Relaxed structures from a DFT study of CHOH adsorbed on Rh(111)

They can include metastable forms and reference structures, such as a clean host or a free molecule. Learned potentials proposed many of the starting structures, and made any amorphous part.

A slab (CH2ORh64), relaxed in rev-vdW-DF2 with the first 32 atoms held:
68
Lattice="10.7803 0 0 -5.3901 9.336 0 0 0 22.5" pbc="T T F"
Rh 0 1.556 6
Rh 2.695 1.556 6
Rh 5.39 1.556 6
Rh 8.085 1.556 6
Rh -1.347 3.89 6
Rh 1.347 3.89 6
Rh 4.043 3.89 6
Rh 6.738 3.89 6
Rh -2.695 6.224 6
Rh 0 6.224 6
Rh 2.695 6.224 6
Rh 5.39 6.224 6
Rh -4.043 8.558 6
Rh -1.348 8.558 6
Rh 1.348 8.558 6
Rh 4.043 8.558 6
Rh 1.347 0.778 8.2
Rh 4.043 0.778 8.2
Rh 6.738 0.778 8.2
Rh 9.433 0.778 8.2
Rh 0 3.112 8.2
Rh 2.695 3.112 8.2
Rh 5.39 3.112 8.2
Rh 8.085 3.112 8.2
Rh -1.347 5.446 8.2
Rh 1.347 5.446 8.2
Rh 4.043 5.446 8.2
Rh 6.738 5.446 8.2
Rh -2.695 7.78 8.2
Rh 0 7.78 8.2
Rh 2.695 7.78 8.2
Rh 5.39 7.78 8.2
Rh 2.684 0.007 10.365
Rh 5.386 0.003 10.356
Rh 1.339 2.339 10.372
Rh 4.031 2.34 10.365
Rh 6.733 2.332 10.366
Rh 9.428 2.332 10.368
Rh 0 4.673 10.368
Rh 2.694 4.676 10.371
Rh 5.381 4.673 10.364
Rh 8.082 4.67 10.363
Rh -1.348 7.007 10.366
Rh 1.355 7.002 10.369
Rh 4.029 7.01 10.379
Rh 6.729 7.007 10.364
Rh 2.699 9.33 10.369
Rh 5.383 9.333 10.37
Rh -0.021 1.548 12.536
Rh 2.68 1.565 12.531
Rh 5.372 1.569 12.53
Rh 8.075 1.564 12.537
Rh -1.352 3.893 12.529
Rh 1.344 3.913 12.537
Rh 4.037 3.892 12.53
Rh 6.736 3.884 12.527
Rh -2.69 6.229 12.527
Rh -0.012 6.229 12.537
Rh 5.429 6.202 12.516
Rh -4.047 8.562 12.53
Rh -1.367 8.568 12.53
Rh 1.292 8.59 12.502
Rh 2.689 6.244 12.663
Rh 4.023 8.553 12.662
C 3.475 7.331 14.227
H 4.331 6.832 14.724
H 1.897 8.254 14.847
O 2.684 7.792 15.229

A slab (CH2ORh64), relaxed in rev-vdW-DF2 with the first 32 atoms held:
68
Lattice="10.7803 0 0 -5.3901 9.336 0 0 0 22.5" pbc="T T F"
Rh 0 1.556 6
Rh 2.695 1.556 6
Rh 5.39 1.556 6
Rh 8.085 1.556 6
Rh -1.347 3.89 6
Rh 1.347 3.89 6
Rh 4.043 3.89 6
Rh 6.738 3.89 6
Rh -2.695 6.224 6
Rh 0 6.224 6
Rh 2.695 6.224 6
Rh 5.39 6.224 6
Rh -4.043 8.558 6
Rh -1.348 8.558 6
Rh 1.348 8.558 6
Rh 4.043 8.558 6
Rh 1.347 0.778 8.2
Rh 4.043 0.778 8.2
Rh 6.738 0.778 8.2
Rh 9.433 0.778 8.2
Rh 0 3.112 8.2
Rh 2.695 3.112 8.2
Rh 5.39 3.112 8.2
Rh 8.085 3.112 8.2
Rh -1.347 5.446 8.2
Rh 1.347 5.446 8.2
Rh 4.043 5.446 8.2
Rh 6.738 5.446 8.2
Rh -2.695 7.78 8.2
Rh 0 7.78 8.2
Rh 2.695 7.78 8.2
Rh 5.39 7.78 8.2
Rh 2.684 0.006 10.365
Rh 5.384 0.004 10.363
Rh 8.083 0.005 10.364
Rh 10.775 0.002 10.361
Rh -1.345 2.334 10.373
Rh 1.335 2.341 10.372
Rh 4.032 2.34 10.365
Rh 6.735 2.339 10.364
Rh -2.683 4.661 10.396
Rh 0.002 4.664 10.373
Rh 2.689 4.67 10.365
Rh 5.381 4.675 10.364
Rh -1.352 7.001 10.365
Rh 1.34 7 10.366
Rh 4.034 7.006 10.37
Rh 6.727 7.005 10.363
Rh 2.728 1.536 12.53
Rh 8.054 1.55 12.528
Rh 5.385 1.562 12.529
Rh 4.024 3.894 12.532
Rh 6.701 3.9 12.531
Rh 2.672 6.216 12.532
Rh 5.371 6.235 12.532
Rh -2.724 6.251 12.529
Rh -0.01 6.251 12.529
Rh -4.056 8.573 12.53
Rh -1.355 8.559 12.528
Rh 1.343 8.561 12.527
Rh 4.038 8.585 12.533
Rh 0.002 1.574 12.642
Rh -1.415 3.926 12.566
Rh 1.336 3.878 12.644
C 0.443 2.87 14.138
O -0.704 3.571 14.669
H 1.055 2.474 14.967
H -1.283 2.933 15.139

A slab (CH2ORh64), relaxed in rev-vdW-DF2 with the first 32 atoms held:
68
Lattice="10.7803 0 0 -5.3901 9.336 0 0 0 22.5" pbc="T T F"
Rh 0 1.556 6
Rh 2.695 1.556 6
Rh 5.39 1.556 6
Rh 8.085 1.556 6
Rh -1.347 3.89 6
Rh 1.347 3.89 6
Rh 4.043 3.89 6
Rh 6.738 3.89 6
Rh -2.695 6.224 6
Rh 0 6.224 6
Rh 2.695 6.224 6
Rh 5.39 6.224 6
Rh -4.043 8.558 6
Rh -1.348 8.558 6
Rh 1.348 8.558 6
Rh 4.043 8.558 6
Rh 1.347 0.778 8.2
Rh 4.043 0.778 8.2
Rh 6.738 0.778 8.2
Rh 9.433 0.778 8.2
Rh 0 3.112 8.2
Rh 2.695 3.112 8.2
Rh 5.39 3.112 8.2
Rh 8.085 3.112 8.2
Rh -1.347 5.446 8.2
Rh 1.347 5.446 8.2
Rh 4.043 5.446 8.2
Rh 6.738 5.446 8.2
Rh -2.695 7.78 8.2
Rh 0 7.78 8.2
Rh 2.695 7.78 8.2
Rh 5.39 7.78 8.2
Rh 2.687 0 10.368
Rh -1.349 2.337 10.367
Rh 4.033 2.338 10.367
Rh 6.731 2.334 10.361
Rh 1.342 2.362 10.407
Rh -0.007 4.684 10.367
Rh 2.693 4.683 10.364
Rh 5.381 4.67 10.364
Rh 8.084 4.668 10.364
Rh -1.357 7.006 10.351
Rh 1.342 6.999 10.376
Rh 4.042 7.005 10.354
Rh 6.733 7.003 10.368
Rh -0.006 9.333 10.363
Rh 2.69 9.332 10.364
Rh 5.386 9.334 10.365
Rh -0.015 1.531 12.53
Rh 2.696 1.531 12.532
Rh 8.082 1.55 12.531
Rh 5.382 1.552 12.53
Rh -1.394 3.87 12.53
Rh 4.071 3.867 12.531
Rh 6.73 3.892 12.526
Rh -2.688 6.219 12.528
Rh 5.367 6.22 12.529
Rh -4.051 8.546 12.534
Rh -1.344 8.54 12.53
Rh 4.023 8.54 12.529
Rh 1.336 8.6 12.534
Rh 1.344 3.839 12.59
Rh -0.011 6.22 12.639
Rh 2.688 6.214 12.629
C 1.339 5.593 14.018
H 1.345 4.414 14.291
H 1.338 7.082 15.208
O 1.34 6.104 15.28

A slab (CH2ORh64), relaxed in rev-vdW-DF2 with the first 32 atoms held:
68
Lattice="10.7803 0 0 -5.3901 9.336 0 0 0 22.5" pbc="T T F"
Rh 0 1.556 6
Rh 2.695 1.556 6
Rh 5.39 1.556 6
Rh 8.085 1.556 6
Rh -1.347 3.89 6
Rh 1.347 3.89 6
Rh 4.043 3.89 6
Rh 6.738 3.89 6
Rh -2.695 6.224 6
Rh 0 6.224 6
Rh 2.695 6.224 6
Rh 5.39 6.224 6
Rh -4.043 8.558 6
Rh -1.348 8.558 6
Rh 1.348 8.558 6
Rh 4.043 8.558 6
Rh 1.347 0.778 8.2
Rh 4.043 0.778 8.2
Rh 6.738 0.778 8.2
Rh 9.433 0.778 8.2
Rh 0 3.112 8.2
Rh 2.695 3.112 8.2
Rh 5.39 3.112 8.2
Rh 8.085 3.112 8.2
Rh -1.347 5.446 8.2
Rh 1.347 5.446 8.2
Rh 4.043 5.446 8.2
Rh 6.738 5.446 8.2
Rh -2.695 7.78 8.2
Rh 0 7.78 8.2
Rh 2.695 7.78 8.2
Rh 5.39 7.78 8.2
Rh 5.385 0.003 10.365
Rh 1.342 2.337 10.365
Rh 4.04 2.345 10.369
Rh 6.729 2.34 10.362
Rh 9.426 2.337 10.365
Rh -0.006 4.672 10.365
Rh 2.696 4.673 10.366
Rh 5.385 4.685 10.382
Rh 8.074 4.674 10.364
Rh -1.358 7.006 10.363
Rh 1.349 7.005 10.367
Rh 4.047 7 10.38
Rh 6.721 6.998 10.382
Rh -2.705 9.333 10.369
Rh 2.693 9.334 10.367
Rh 5.386 9.333 10.365
Rh -0.009 1.565 12.53
Rh 2.687 1.561 12.531
Rh 5.384 1.56 12.531
Rh 8.076 1.562 12.531
Rh -1.355 3.895 12.534
Rh 1.336 3.894 12.53
Rh 4.027 3.888 12.535
Rh 6.741 3.881 12.527
Rh -2.685 6.226 12.527
Rh -0.009 6.229 12.531
Rh 2.671 6.228 12.53
Rh -4.048 8.574 12.535
Rh -1.354 8.562 12.531
Rh 1.336 8.565 12.532
Rh 4.027 8.578 12.528
Rh 5.383 6.23 12.743
C 5.418 6.225 14.625
H 6.996 5.218 14.87
H 4.646 6.725 15.235
O 6.302 5.667 15.425
